Relaxed point defects in ScInTe3 (R3m)

Each is one defect in a periodic cell, named by the atoms that it adds and removes. Nearby atoms may have rearranged, and its site needn't be the most stable one. Unless it was free, the lattice is the bulk crystal's, which may come from another functional.

One Te vacancy (In12Sc12Te35), relaxed in r2SCAN+rVV10:
59
Lattice="12.8541 0 0 2.1423 8.6582 10.373 -19.2811 -6.1844 10.373" pbc="T T T"
Sc 2.15 1.208 1.469
Sc 6.42 1.241 1.49
Sc 10.713 1.2 1.462
Te -2.145 -1.243 3.134
Te 2.156 -1.244 3.147
Te 12.853 2.47 3.116
Te 6.416 -1.235 3.153
Te 4.272 2.476 3.16
Te 8.584 2.471 3.151
In -6.419 -1.247 5.898
In -2.151 -1.228 5.878
In 2.143 -1.237 5.893
In 0.001 2.482 5.858
In 4.324 2.504 5.92
In 8.531 2.511 5.909
Te 6.428 4.01 6.889
Te -10.722 -3.718 7.225
Te -6.418 -3.733 7.215
Te -2.139 -3.69 7.227
Te -4.288 0.023 7.221
Te -0.003 0.009 7.211
Te 4.292 0.009 7.223
Te 2.132 3.692 7.226
Te 10.722 3.693 7.223
Te -8.523 -2.496 10.313
Te -4.329 -2.492 10.318
Te 4.286 4.935 10.349
Te -0.002 5.001 10.32
Te -6.426 1.259 10.357
Te 8.57 4.932 10.351
Te -12.855 -2.395 10.481
Te -2.077 1.198 10.487
Te 2.076 1.197 10.486
Sc -10.567 -1.322 11.823
Sc -2.286 -1.318 11.828
Sc 0 2.644 11.825
Sc -2.175 6.199 11.845
Sc 2.172 6.192 11.844
Sc 6.431 6.181 11.824
Sc -6.428 -1.201 11.859
Sc -4.281 2.477 11.87
Sc 4.28 2.477 11.865
Te -8.571 -0.007 13.544
Te -4.286 -0.007 13.548
Te -6.429 3.714 13.521
Te -2.133 3.723 13.536
Te 2.135 3.722 13.535
In -12.857 -0.001 15.027
In -8.604 0.014 16.31
In -4.252 0.016 16.314
In -10.722 3.664 16.295
In -6.434 3.708 16.26
In -2.124 3.657 16.296
Te -14.739 1.083 17.268
Te -10.969 1.087 17.263
Te -6.431 1.244 17.605
Te -12.842 2.476 20.722
Te -8.592 2.474 20.717
Te -4.272 2.466 20.707
